Relaxed structures from a DFT study of an adlayer of SiH on Mo(111)

They can include metastable forms and reference structures, such as a clean host or a free molecule. Learned potentials proposed many of the starting structures, and made any amorphous part.

A slab (H7Mo84Si7), relaxed in rev-vdW-DF2 with the first 42 atoms held:
98
Lattice="11.7814 0 0 -5.8907 10.203 0 0 0 27.5" pbc="T T F"
Mo 9.257 0.486 6
Mo 1.683 1.943 6
Mo 5.891 3.401 6
Mo -1.683 4.859 6
Mo 2.525 6.316 6
Mo 6.732 7.774 6
Mo -0.841 9.231 6
Mo 6.732 0.972 6.909
Mo -0.841 2.429 6.909
Mo 3.366 3.887 6.909
Mo 7.574 5.344 6.909
Mo 0 6.802 6.909
Mo 4.208 8.26 6.909
Mo -3.366 9.717 6.909
Mo 0 0 7.818
Mo 4.208 1.458 7.818
Mo 8.415 2.915 7.818
Mo 0.842 4.373 7.818
Mo 5.049 5.83 7.818
Mo -2.525 7.288 7.818
Mo 1.683 8.745 7.818
Mo 9.257 0.486 8.727
Mo 1.683 1.943 8.727
Mo 5.891 3.401 8.727
Mo -1.683 4.859 8.727
Mo 2.525 6.316 8.727
Mo 6.732 7.774 8.727
Mo -0.841 9.231 8.727
Mo 6.732 0.972 9.636
Mo -0.841 2.429 9.636
Mo 3.366 3.887 9.636
Mo 7.574 5.344 9.636
Mo 0 6.802 9.636
Mo 4.208 8.26 9.636
Mo -3.366 9.717 9.636
Mo 0 0 10.545
Mo 4.208 1.458 10.545
Mo 8.415 2.915 10.545
Mo 0.842 4.373 10.545
Mo 5.049 5.83 10.545
Mo -2.525 7.288 10.545
Mo 1.683 8.745 10.545
Mo 9.26 0.485 11.466
Mo 1.684 1.944 11.466
Mo 5.894 3.406 11.465
Mo -1.683 4.861 11.464
Mo 2.528 6.311 11.465
Mo 6.73 7.776 11.466
Mo -0.842 9.233 11.464
Mo 6.734 0.968 12.39
Mo -0.84 2.426 12.383
Mo 3.364 3.888 12.393
Mo 7.571 5.341 12.393
Mo -0.006 6.801 12.388
Mo 4.206 8.256 12.39
Mo -3.369 9.719 12.386
Mo 0.006 0.014 13.314
Mo 4.204 1.457 13.29
Mo 8.426 2.909 13.31
Mo 0.828 4.363 13.311
Mo 5.048 5.828 13.328
Mo -2.526 7.292 13.307
Mo 1.678 8.742 13.3
Mo 9.267 0.484 14.098
Mo 1.691 1.949 14.112
Mo 5.888 3.371 14.103
Mo -1.686 4.85 14.097
Mo 2.495 6.317 14.098
Mo 6.742 7.796 14.097
Mo -0.852 9.246 14.108
Mo 6.736 0.965 15.149
Mo -0.843 2.43 15.249
Mo 3.36 3.903 15.166
Mo 7.564 5.331 15.166
Mo 0.008 6.803 15.173
Mo 4.227 8.257 15.162
Mo -3.356 9.706 15.197
Mo 8.393 2.911 15.934
Mo 0.837 4.386 15.945
Mo 5.043 5.837 15.855
Mo -2.531 7.284 15.914
Mo 1.673 8.752 15.915
Mo 5.891 10.196 15.941
Mo 4.196 1.449 15.984
Si 9.249 0.483 16.615
Si 1.652 1.957 16.627
Si 5.872 3.422 16.621
Si -1.698 4.862 16.616
Si 2.523 6.321 16.619
Si 6.73 7.776 16.622
Si -0.842 9.201 16.631
H 4.755 0.451 17.459
H 3.095 1.817 17.476
H 7.319 3.102 17.469
H 1.554 5.189 17.476
H -2.176 6.227 17.471
H 6.239 9.181 17.476
H 2.418 9.579 17.465

A slab (H11Mo84Si11), relaxed in rev-vdW-DF2 with the first 42 atoms held:
106
Lattice="11.7814 0 0 -5.8907 10.203 0 0 0 27.5" pbc="T T F"
Mo 9.257 0.486 6
Mo 1.683 1.943 6
Mo 5.891 3.401 6
Mo -1.683 4.859 6
Mo 2.525 6.316 6
Mo 6.732 7.774 6
Mo -0.841 9.231 6
Mo 6.732 0.972 6.909
Mo -0.841 2.429 6.909
Mo 3.366 3.887 6.909
Mo 7.574 5.344 6.909
Mo 0 6.802 6.909
Mo 4.208 8.26 6.909
Mo -3.366 9.717 6.909
Mo 0 0 7.818
Mo 4.208 1.458 7.818
Mo 8.415 2.915 7.818
Mo 0.842 4.373 7.818
Mo 5.049 5.83 7.818
Mo -2.525 7.288 7.818
Mo 1.683 8.745 7.818
Mo 9.257 0.486 8.727
Mo 1.683 1.943 8.727
Mo 5.891 3.401 8.727
Mo -1.683 4.859 8.727
Mo 2.525 6.316 8.727
Mo 6.732 7.774 8.727
Mo -0.841 9.231 8.727
Mo 6.732 0.972 9.636
Mo -0.841 2.429 9.636
Mo 3.366 3.887 9.636
Mo 7.574 5.344 9.636
Mo 0 6.802 9.636
Mo 4.208 8.26 9.636
Mo -3.366 9.717 9.636
Mo 0 0 10.545
Mo 4.208 1.458 10.545
Mo 8.415 2.915 10.545
Mo 0.842 4.373 10.545
Mo 5.049 5.83 10.545
Mo -2.525 7.288 10.545
Mo 1.683 8.745 10.545
Mo 9.253 0.493 11.464
Mo 1.68 1.951 11.465
Mo 5.888 3.4 11.471
Mo -1.683 4.857 11.461
Mo 2.532 6.322 11.493
Mo 6.728 7.769 11.455
Mo -0.83 9.234 11.458
Mo -3.369 9.713 12.343
Mo 6.736 0.963 12.406
Mo -0.846 2.435 12.407
Mo 3.372 3.874 12.381
Mo 7.57 5.341 12.351
Mo 0 6.806 12.369
Mo 4.219 8.268 12.377
Mo 0.004 -0.001 13.287
Mo 4.201 1.442 13.3
Mo 8.395 2.923 13.316
Mo 0.852 4.386 13.3
Mo 5.049 5.814 13.332
Mo -2.518 7.281 13.271
Mo 1.696 8.745 13.323
Mo 9.263 0.502 14.118
Mo 1.677 1.946 14.122
Mo 5.877 3.383 14.145
Mo -1.673 4.869 14.122
Mo 6.737 7.769 14.117
Mo -0.85 9.236 14.117
Mo 2.535 6.308 14.166
Mo -0.872 2.448 15.132
Mo 3.362 3.862 15.137
Mo 7.629 5.381 15.098
Mo 0.001 6.835 15.099
Mo 4.218 8.28 15.11
Mo -3.364 9.653 15.08
Mo 6.725 0.975 15.215
Mo 1.71 8.745 15.936
Mo 0.034 0.035 15.985
Mo 4.09 1.37 16.018
Mo 8.371 2.983 16.007
Mo 0.832 4.463 16.005
Mo 5.073 5.813 15.998
Mo -2.537 7.301 15.995
Si 9.237 0.558 16.628
Si 1.494 2.162 16.647
Si 6.641 7.819 16.637
Si -0.763 9.267 16.638
Si 5.714 3.143 16.677
Si -1.655 4.938 16.658
Si 3.002 5.045 17.402
Si 1.137 6.65 17.418
Si 3.472 7.424 17.415
Si 2.237 0.171 17.484
H 10.64 0.169 17.485
H 9.361 3.63 17.467
Si 6.997 4.858 17.476
H -3.732 7.481 17.475
H -1.628 8.108 17.479
H 4.721 2.161 17.614
H 0.85 3.452 17.569
H 3.152 4.425 18.763
H 0.541 6.773 18.79
H 3.873 7.907 18.779
H 7.455 5.148 18.868
H -3.482 9.89 18.886

A slab (H11Mo84Si11), relaxed in rev-vdW-DF2 with the first 42 atoms held:
106
Lattice="11.7814 0 0 -5.8907 10.203 0 0 0 27.5" pbc="T T F"
Mo 9.257 0.486 6
Mo 1.683 1.943 6
Mo 5.891 3.401 6
Mo -1.683 4.859 6
Mo 2.525 6.316 6
Mo 6.732 7.774 6
Mo -0.841 9.231 6
Mo 6.732 0.972 6.909
Mo -0.841 2.429 6.909
Mo 3.366 3.887 6.909
Mo 7.574 5.344 6.909
Mo 0 6.802 6.909
Mo 4.208 8.26 6.909
Mo -3.366 9.717 6.909
Mo 0 0 7.818
Mo 4.208 1.458 7.818
Mo 8.415 2.915 7.818
Mo 0.842 4.373 7.818
Mo 5.049 5.83 7.818
Mo -2.525 7.288 7.818
Mo 1.683 8.745 7.818
Mo 9.257 0.486 8.727
Mo 1.683 1.943 8.727
Mo 5.891 3.401 8.727
Mo -1.683 4.859 8.727
Mo 2.525 6.316 8.727
Mo 6.732 7.774 8.727
Mo -0.841 9.231 8.727
Mo 6.732 0.972 9.636
Mo -0.841 2.429 9.636
Mo 3.366 3.887 9.636
Mo 7.574 5.344 9.636
Mo 0 6.802 9.636
Mo 4.208 8.26 9.636
Mo -3.366 9.717 9.636
Mo 0 0 10.545
Mo 4.208 1.458 10.545
Mo 8.415 2.915 10.545
Mo 0.842 4.373 10.545
Mo 5.049 5.83 10.545
Mo -2.525 7.288 10.545
Mo 1.683 8.745 10.545
Mo 9.258 0.484 11.46
Mo 1.683 1.956 11.461
Mo 5.884 3.406 11.456
Mo -1.676 4.856 11.463
Mo 2.53 6.327 11.497
Mo 6.732 7.771 11.462
Mo -0.842 9.225 11.462
Mo 6.724 0.959 12.343
Mo 7.57 5.335 12.35
Mo -0.84 2.434 12.397
Mo 3.368 3.886 12.383
Mo -0.007 6.796 12.383
Mo 4.217 8.267 12.382
Mo -3.364 9.716 12.39
Mo 0.002 0.003 13.279
Mo 4.196 1.45 13.288
Mo 8.403 2.9 13.283
Mo 0.855 4.397 13.312
Mo 5.045 5.837 13.332
Mo -2.53 7.262 13.296
Mo 1.685 8.74 13.332
Mo 9.266 0.494 14.124
Mo 1.672 1.952 14.114
Mo 5.881 3.404 14.114
Mo -1.678 4.849 14.122
Mo 6.743 7.785 14.125
Mo -0.857 9.206 14.122
Mo 2.527 6.33 14.189
Mo 6.679 0.976 15.054
Mo -0.826 2.469 15.142
Mo 3.367 3.874 15.14
Mo 7.603 5.272 15.076
Mo 4.216 8.282 15.146
Mo -3.332 9.718 15.144
Mo -0.01 6.824 15.15
Mo 4.201 1.452 15.937
Mo 0.043 0.08 15.988
Mo 8.376 2.838 15.999
Mo 0.864 4.411 16.01
Mo 5.083 5.865 16.004
Mo -2.596 7.219 16.003
Mo 1.67 8.776 16.011
Si 9.426 0.49 16.64
Si 5.894 3.43 16.638
Si -1.681 4.814 16.643
Si 6.706 7.984 16.641
Si -0.944 9.211 16.647
Si 1.712 1.931 16.659
Si 3.04 5.022 17.424
Si 3.457 7.418 17.436
H 10.821 0.413 17.529
Si 7.302 0.782 17.473
H 4.907 2.372 17.487
H 1.02 3.272 17.489
H 9.15 3.722 17.515
Si 7.297 5.939 17.481
Si 1.148 6.614 17.452
H -1.777 7.996 17.518
H -5.321 9.365 17.535
H 3.191 4.402 18.783
H 0.566 6.718 18.832
H 3.875 7.889 18.801
H 6.819 0.971 18.871
H 7.527 5.477 18.881

A slab (H11Mo84Si11), relaxed in rev-vdW-DF2 with the first 42 atoms held:
106
Lattice="11.7814 0 0 -5.8907 10.203 0 0 0 27.5" pbc="T T F"
Mo 9.257 0.486 6
Mo 1.683 1.943 6
Mo 5.891 3.401 6
Mo -1.683 4.859 6
Mo 2.525 6.316 6
Mo 6.732 7.774 6
Mo -0.841 9.231 6
Mo 6.732 0.972 6.909
Mo -0.841 2.429 6.909
Mo 3.366 3.887 6.909
Mo 7.574 5.344 6.909
Mo 0 6.802 6.909
Mo 4.208 8.26 6.909
Mo -3.366 9.717 6.909
Mo 0 0 7.818
Mo 4.208 1.458 7.818
Mo 8.415 2.915 7.818
Mo 0.842 4.373 7.818
Mo 5.049 5.83 7.818
Mo -2.525 7.288 7.818
Mo 1.683 8.745 7.818
Mo 9.257 0.486 8.727
Mo 1.683 1.943 8.727
Mo 5.891 3.401 8.727
Mo -1.683 4.859 8.727
Mo 2.525 6.316 8.727
Mo 6.732 7.774 8.727
Mo -0.841 9.231 8.727
Mo 6.732 0.972 9.636
Mo -0.841 2.429 9.636
Mo 3.366 3.887 9.636
Mo 7.574 5.344 9.636
Mo 0 6.802 9.636
Mo 4.208 8.26 9.636
Mo -3.366 9.717 9.636
Mo 0 0 10.545
Mo 4.208 1.458 10.545
Mo 8.415 2.915 10.545
Mo 0.842 4.373 10.545
Mo 5.049 5.83 10.545
Mo -2.525 7.288 10.545
Mo 1.683 8.745 10.545
Mo 9.258 0.491 11.478
Mo 1.677 1.954 11.471
Mo 5.892 3.399 11.466
Mo -1.687 4.849 11.463
Mo 2.529 6.328 11.472
Mo 6.733 7.772 11.459
Mo -0.839 9.231 11.462
Mo -3.37 9.717 12.347
Mo 6.73 0.965 12.357
Mo -0.848 2.432 12.415
Mo 3.362 3.891 12.401
Mo 7.581 5.334 12.352
Mo 0.009 6.804 12.351
Mo 4.217 8.259 12.408
Mo 0.01 0.001 13.295
Mo 4.188 1.445 13.289
Mo 8.402 2.905 13.339
Mo 0.838 4.394 13.299
Mo 5.066 5.826 13.292
Mo -2.52 7.274 13.282
Mo 1.68 8.755 13.33
Mo 1.677 1.963 14.138
Mo 5.867 3.396 14.13
Mo -1.671 4.867 14.139
Mo 2.55 6.317 14.137
Mo 6.742 7.763 14.127
Mo -0.85 9.23 14.128
Mo 9.273 0.483 14.153
Mo 6.674 0.988 15.101
Mo 7.641 5.361 15.086
Mo -0.037 6.842 15.088
Mo -3.353 9.638 15.072
Mo -0.845 2.438 15.17
Mo 3.355 3.899 15.15
Mo 4.217 8.263 15.156
Mo 0.117 0.013 16.013
Mo 4.084 1.389 16.019
Mo 8.341 2.858 16.018
Mo 0.84 4.522 16.015
Mo 5.167 5.777 16.007
Mo 1.696 8.749 16.016
Mo -2.512 7.265 16.051
Si -0.785 9.308 16.647
Si 9.554 0.443 16.688
Si 1.585 2.234 16.669
Si 5.644 3.212 16.657
Si -1.685 4.678 16.66
Si 2.835 6.326 16.671
Si 6.631 7.793 16.652
Si 2.281 0.186 17.475
Si 7.454 0.724 17.499
Si 7.141 4.731 17.472
H -2.106 6.057 17.483
Si 0.735 6.737 17.483
H -3.746 7.504 17.489
H -1.708 8.211 17.496
H 10.93 0.103 17.611
H 4.795 2.11 17.609
H 1.107 3.537 17.613
H 4.212 6.026 17.604
H 6.93 0.917 18.886
H 7.436 5.157 18.874
H 0.208 6.806 18.881
H -3.436 9.889 18.872

A slab (H11Mo84Si11), relaxed in rev-vdW-DF2 with the first 42 atoms held:
106
Lattice="11.7814 0 0 -5.8907 10.203 0 0 0 27.5" pbc="T T F"
Mo 9.257 0.486 6
Mo 1.683 1.943 6
Mo 5.891 3.401 6
Mo -1.683 4.859 6
Mo 2.525 6.316 6
Mo 6.732 7.774 6
Mo -0.841 9.231 6
Mo 6.732 0.972 6.909
Mo -0.841 2.429 6.909
Mo 3.366 3.887 6.909
Mo 7.574 5.344 6.909
Mo 0 6.802 6.909
Mo 4.208 8.26 6.909
Mo -3.366 9.717 6.909
Mo 0 0 7.818
Mo 4.208 1.458 7.818
Mo 8.415 2.915 7.818
Mo 0.842 4.373 7.818
Mo 5.049 5.83 7.818
Mo -2.525 7.288 7.818
Mo 1.683 8.745 7.818
Mo 9.257 0.486 8.727
Mo 1.683 1.943 8.727
Mo 5.891 3.401 8.727
Mo -1.683 4.859 8.727
Mo 2.525 6.316 8.727
Mo 6.732 7.774 8.727
Mo -0.841 9.231 8.727
Mo 6.732 0.972 9.636
Mo -0.841 2.429 9.636
Mo 3.366 3.887 9.636
Mo 7.574 5.344 9.636
Mo 0 6.802 9.636
Mo 4.208 8.26 9.636
Mo -3.366 9.717 9.636
Mo 0 0 10.545
Mo 4.208 1.458 10.545
Mo 8.415 2.915 10.545
Mo 0.842 4.373 10.545
Mo 5.049 5.83 10.545
Mo -2.525 7.288 10.545
Mo 1.683 8.745 10.545
Mo 9.263 0.495 11.465
Mo 1.681 1.952 11.462
Mo 5.889 3.408 11.456
Mo -1.682 4.852 11.467
Mo 2.528 6.324 11.494
Mo 6.732 7.764 11.456
Mo -0.84 9.228 11.458
Mo -3.361 9.707 12.34
Mo 6.736 0.965 12.351
Mo -0.839 2.435 12.405
Mo 3.362 3.883 12.38
Mo 7.569 5.337 12.403
Mo -0.006 6.803 12.38
Mo 4.217 8.261 12.378
Mo 4.191 1.444 13.279
Mo 8.403 2.914 13.328
Mo 0.851 4.393 13.31
Mo 5.039 5.831 13.324
Mo -2.528 7.263 13.3
Mo 1.694 8.753 13.322
Mo -5.874 10.2 13.292
Mo 9.287 0.483 14.121
Mo 1.676 1.943 14.137
Mo 5.868 3.401 14.102
Mo -1.661 4.858 14.127
Mo 6.73 7.783 14.112
Mo -0.829 9.235 14.113
Mo 2.503 6.315 14.186
Mo 6.668 0.997 15.074
Mo -0.858 2.448 15.143
Mo 3.356 3.872 15.125
Mo -0.004 6.838 15.133
Mo 4.231 8.287 15.122
Mo -3.328 9.651 15.081
Mo 7.579 5.318 15.236
Mo 8.379 2.837 15.937
Mo 5.016 5.839 15.929
Mo -2.506 7.283 15.943
Mo 4.165 1.435 15.997
Mo 1.725 8.811 15.994
Mo 0.803 4.453 16.088
Mo -5.74 10.183 16.059
Si 9.555 0.533 16.647
Si 1.597 2.125 16.64
Si 5.876 3.454 16.616
Si -1.84 4.812 16.646
Si 6.79 7.602 16.628
Si -0.799 9.267 16.636
Si 3.029 5.049 17.402
Si 1.166 6.699 17.436
Si 3.501 7.426 17.419
Si 2.466 0.173 17.485
Si 7.437 0.786 17.473
H 4.943 2.374 17.492
H -0.381 4.628 17.494
H -1.691 8.117 17.48
H 6.245 8.945 17.451
H 10.913 0.29 17.6
H 1.066 3.394 17.592
H 3.198 4.442 18.766
H 0.569 6.777 18.812
H 3.925 7.9 18.781
H 6.943 0.972 18.87
H -3.401 9.855 18.883

A slab (H12Mo84Si12), relaxed in rev-vdW-DF2 with the first 42 atoms held:
108
Lattice="11.7814 0 0 -5.8907 10.203 0 0 0 27.5" pbc="T T F"
Mo 9.257 0.486 6
Mo 1.683 1.943 6
Mo 5.891 3.401 6
Mo -1.683 4.859 6
Mo 2.525 6.316 6
Mo 6.732 7.774 6
Mo -0.841 9.231 6
Mo 6.732 0.972 6.909
Mo -0.841 2.429 6.909
Mo 3.366 3.887 6.909
Mo 7.574 5.344 6.909
Mo 0 6.802 6.909
Mo 4.208 8.26 6.909
Mo -3.366 9.717 6.909
Mo 0 0 7.818
Mo 4.208 1.458 7.818
Mo 8.415 2.915 7.818
Mo 0.842 4.373 7.818
Mo 5.049 5.83 7.818
Mo -2.525 7.288 7.818
Mo 1.683 8.745 7.818
Mo 9.257 0.486 8.727
Mo 1.683 1.943 8.727
Mo 5.891 3.401 8.727
Mo -1.683 4.859 8.727
Mo 2.525 6.316 8.727
Mo 6.732 7.774 8.727
Mo -0.841 9.231 8.727
Mo 6.732 0.972 9.636
Mo -0.841 2.429 9.636
Mo 3.366 3.887 9.636
Mo 7.574 5.344 9.636
Mo 0 6.802 9.636
Mo 4.208 8.26 9.636
Mo -3.366 9.717 9.636
Mo 0 0 10.545
Mo 4.208 1.458 10.545
Mo 8.415 2.915 10.545
Mo 0.842 4.373 10.545
Mo 5.049 5.83 10.545
Mo -2.525 7.288 10.545
Mo 1.683 8.745 10.545
Mo 9.255 0.496 11.47
Mo 1.678 1.952 11.465
Mo 5.886 3.405 11.468
Mo -1.682 4.851 11.464
Mo 2.53 6.327 11.495
Mo 6.728 7.765 11.457
Mo -0.833 9.229 11.46
Mo -3.366 9.709 12.339
Mo 6.73 0.967 12.359
Mo -0.847 2.434 12.411
Mo 3.367 3.883 12.384
Mo 7.572 5.338 12.354
Mo 0.001 6.802 12.375
Mo 4.221 8.267 12.378
Mo 4.195 1.439 13.288
Mo 8.391 2.918 13.321
Mo 0.851 4.393 13.302
Mo 5.046 5.824 13.328
Mo -2.515 7.267 13.274
Mo 1.692 8.759 13.329
Mo -5.886 10.196 13.285
Mo 9.259 0.503 14.146
Mo 1.677 1.943 14.123
Mo 5.874 3.401 14.147
Mo -1.674 4.856 14.134
Mo 6.743 7.765 14.117
Mo -0.842 9.224 14.122
Mo 2.532 6.323 14.18
Mo 6.671 1.002 15.114
Mo -0.863 2.452 15.133
Mo 3.35 3.868 15.135
Mo 7.636 5.366 15.115
Mo 0.012 6.841 15.116
Mo 4.214 8.275 15.116
Mo -3.343 9.637 15.075
Mo 0.115 0.012 15.997
Mo 4.094 1.368 16.021
Mo 0.83 4.466 16.018
Mo 5.067 5.819 15.999
Mo -2.526 7.278 16.008
Mo 1.718 8.8 16.009
Mo 8.337 2.917 16.062
Si 1.529 2.165 16.647
Si 6.654 7.789 16.638
Si -0.803 9.259 16.644
Si 9.556 0.511 16.671
Si 5.652 3.203 16.668
Si -1.668 4.894 16.671
Si 3.005 5.045 17.404
Si 1.143 6.664 17.437
Si 3.487 7.417 17.429
Si 2.283 0.163 17.482
Si 7.452 0.748 17.512
H 9.314 3.627 17.51
Si 6.994 4.853 17.482
H -3.725 7.471 17.484
H -1.643 8.085 17.5
H 10.903 0.065 17.589
H 4.759 2.144 17.618
H 0.867 3.434 17.576
H 3.162 4.424 18.763
H 0.551 6.765 18.813
H 3.896 7.899 18.792
H 6.95 0.928 18.909
H 7.421 5.141 18.884
H -3.458 9.87 18.882

A slab (H12Mo84Si12), relaxed in rev-vdW-DF2 with the first 42 atoms held:
108
Lattice="11.7814 0 0 -5.8907 10.203 0 0 0 27.5" pbc="T T F"
Mo 9.257 0.486 6
Mo 1.683 1.943 6
Mo 5.891 3.401 6
Mo -1.683 4.859 6
Mo 2.525 6.316 6
Mo 6.732 7.774 6
Mo -0.841 9.231 6
Mo 6.732 0.972 6.909
Mo -0.841 2.429 6.909
Mo 3.366 3.887 6.909
Mo 7.574 5.344 6.909
Mo 0 6.802 6.909
Mo 4.208 8.26 6.909
Mo -3.366 9.717 6.909
Mo 0 0 7.818
Mo 4.208 1.458 7.818
Mo 8.415 2.915 7.818
Mo 0.842 4.373 7.818
Mo 5.049 5.83 7.818
Mo -2.525 7.288 7.818
Mo 1.683 8.745 7.818
Mo 9.257 0.486 8.727
Mo 1.683 1.943 8.727
Mo 5.891 3.401 8.727
Mo -1.683 4.859 8.727
Mo 2.525 6.316 8.727
Mo 6.732 7.774 8.727
Mo -0.841 9.231 8.727
Mo 6.732 0.972 9.636
Mo -0.841 2.429 9.636
Mo 3.366 3.887 9.636
Mo 7.574 5.344 9.636
Mo 0 6.802 9.636
Mo 4.208 8.26 9.636
Mo -3.366 9.717 9.636
Mo 0 0 10.545
Mo 4.208 1.458 10.545
Mo 8.415 2.915 10.545
Mo 0.842 4.373 10.545
Mo 5.049 5.83 10.545
Mo -2.525 7.288 10.545
Mo 1.683 8.745 10.545
Mo 9.255 0.494 11.471
Mo 1.677 1.951 11.464
Mo 5.889 3.405 11.467
Mo -1.683 4.852 11.463
Mo 2.529 6.325 11.497
Mo 6.729 7.765 11.458
Mo -0.833 9.229 11.462
Mo -3.365 9.711 12.339
Mo 6.731 0.964 12.358
Mo -0.849 2.441 12.407
Mo 3.365 3.881 12.378
Mo 7.574 5.337 12.356
Mo 0.005 6.803 12.38
Mo 4.223 8.264 12.378
Mo 4.19 1.443 13.285
Mo 8.398 2.919 13.336
Mo 0.848 4.391 13.306
Mo 5.046 5.824 13.33
Mo -2.516 7.274 13.277
Mo 1.691 8.753 13.332
Mo -5.883 10.197 13.287
Mo 9.266 0.493 14.143
Mo 1.673 1.949 14.126
Mo 5.863 3.399 14.135
Mo -1.671 4.878 14.138
Mo 6.752 7.769 14.123
Mo -0.841 9.221 14.131
Mo 2.536 6.317 14.185
Mo 6.67 0.998 15.1
Mo -0.863 2.436 15.141
Mo 3.35 3.872 15.138
Mo 7.628 5.374 15.101
Mo 0.005 6.834 15.131
Mo 4.219 8.271 15.114
Mo -3.34 9.639 15.069
Mo 0.121 -0.001 16.002
Mo 4.097 1.369 16.016
Mo 8.341 2.899 16.015
Mo 0.842 4.463 16.023
Mo 5.08 5.808 16
Mo -2.513 7.274 16.047
Mo 1.73 8.794 16.011
Si 1.538 2.157 16.65
Si 6.636 7.781 16.646
Si 9.572 0.534 16.673
Si 5.66 3.206 16.659
Si -1.672 4.71 16.655
Si -0.76 9.297 16.652
Si 3.013 5.044 17.411
Si 1.148 6.659 17.439
Si 3.499 7.413 17.431
Si 2.296 0.151 17.477
Si 7.461 0.741 17.499
Si 7.069 4.787 17.481
H -2.075 6.094 17.483
H -3.735 7.505 17.485
H -1.662 8.178 17.493
H 10.907 0.051 17.59
H 4.773 2.143 17.609
H 0.891 3.425 17.583
H 3.168 4.422 18.771
H 0.557 6.758 18.818
H 3.906 7.899 18.793
H 6.958 0.949 18.891
H 7.417 5.168 18.884
H -3.438 9.857 18.876

A slab (H12Mo84Si12), relaxed in rev-vdW-DF2 with the first 42 atoms held:
108
Lattice="11.7814 0 0 -5.8907 10.203 0 0 0 27.5" pbc="T T F"
Mo 9.257 0.486 6
Mo 1.683 1.943 6
Mo 5.891 3.401 6
Mo -1.683 4.859 6
Mo 2.525 6.316 6
Mo 6.732 7.774 6
Mo -0.841 9.231 6
Mo 6.732 0.972 6.909
Mo -0.841 2.429 6.909
Mo 3.366 3.887 6.909
Mo 7.574 5.344 6.909
Mo 0 6.802 6.909
Mo 4.208 8.26 6.909
Mo -3.366 9.717 6.909
Mo 0 0 7.818
Mo 4.208 1.458 7.818
Mo 8.415 2.915 7.818
Mo 0.842 4.373 7.818
Mo 5.049 5.83 7.818
Mo -2.525 7.288 7.818
Mo 1.683 8.745 7.818
Mo 9.257 0.486 8.727
Mo 1.683 1.943 8.727
Mo 5.891 3.401 8.727
Mo -1.683 4.859 8.727
Mo 2.525 6.316 8.727
Mo 6.732 7.774 8.727
Mo -0.841 9.231 8.727
Mo 6.732 0.972 9.636
Mo -0.841 2.429 9.636
Mo 3.366 3.887 9.636
Mo 7.574 5.344 9.636
Mo 0 6.802 9.636
Mo 4.208 8.26 9.636
Mo -3.366 9.717 9.636
Mo 0 0 10.545
Mo 4.208 1.458 10.545
Mo 8.415 2.915 10.545
Mo 0.842 4.373 10.545
Mo 5.049 5.83 10.545
Mo -2.525 7.288 10.545
Mo 1.683 8.745 10.545
Mo 9.262 0.487 11.465
Mo 1.681 1.953 11.468
Mo 5.882 3.402 11.458
Mo -1.678 4.857 11.465
Mo 2.531 6.328 11.497
Mo 6.73 7.772 11.461
Mo -0.838 9.225 11.463
Mo 7.567 5.333 12.348
Mo -3.363 9.709 12.346
Mo 6.727 0.96 12.351
Mo -0.835 2.433 12.406
Mo 3.366 3.886 12.389
Mo -0.003 6.799 12.385
Mo 4.216 8.269 12.38
Mo 0.017 0 13.3
Mo 4.193 1.435 13.289
Mo 8.396 2.901 13.286
Mo 0.856 4.4 13.309
Mo 5.044 5.828 13.324
Mo -2.528 7.266 13.298
Mo 1.688 8.749 13.33
Mo 9.271 0.501 14.131
Mo 1.686 1.943 14.143
Mo 5.87 3.397 14.124
Mo -1.672 4.853 14.124
Mo 6.733 7.78 14.123
Mo -0.849 9.219 14.131
Mo 2.53 6.331 14.188
Mo 6.676 0.993 15.081
Mo -0.847 2.466 15.117
Mo 3.37 3.878 15.138
Mo 7.612 5.279 15.067
Mo -0.01 6.842 15.145
Mo 4.213 8.3 15.127
Mo -3.336 9.657 15.103
Mo 4.179 1.433 16.01
Mo 8.379 2.857 16.006
Mo 0.845 4.478 16.03
Mo 5.084 5.86 16
Mo -2.589 7.225 16.021
Mo 1.695 8.796 16.012
Mo 0.121 0.069 16.077
Si 9.486 0.521 16.647
Si 5.894 3.438 16.649
Si 6.677 7.884 16.623
Si 1.579 2.204 16.662
Si -1.681 4.851 16.652
Si -0.85 9.229 16.655
Si 3.049 5.055 17.414
Si 3.485 7.438 17.425
Si 2.452 0.255 17.494
Si 7.373 0.792 17.488
H 4.927 2.366 17.513
H 9.192 3.729 17.517
Si 7.298 5.857 17.483
Si 1.159 6.66 17.456
H -1.739 8.095 17.531
H 10.878 0.463 17.583
H 0.878 3.458 17.59
H 6.17 9.151 17.556
H 3.183 4.429 18.774
H 0.588 6.756 18.842
H 3.915 7.916 18.785
H 6.881 0.966 18.886
H 7.523 5.419 18.89
H -3.447 9.92 18.887
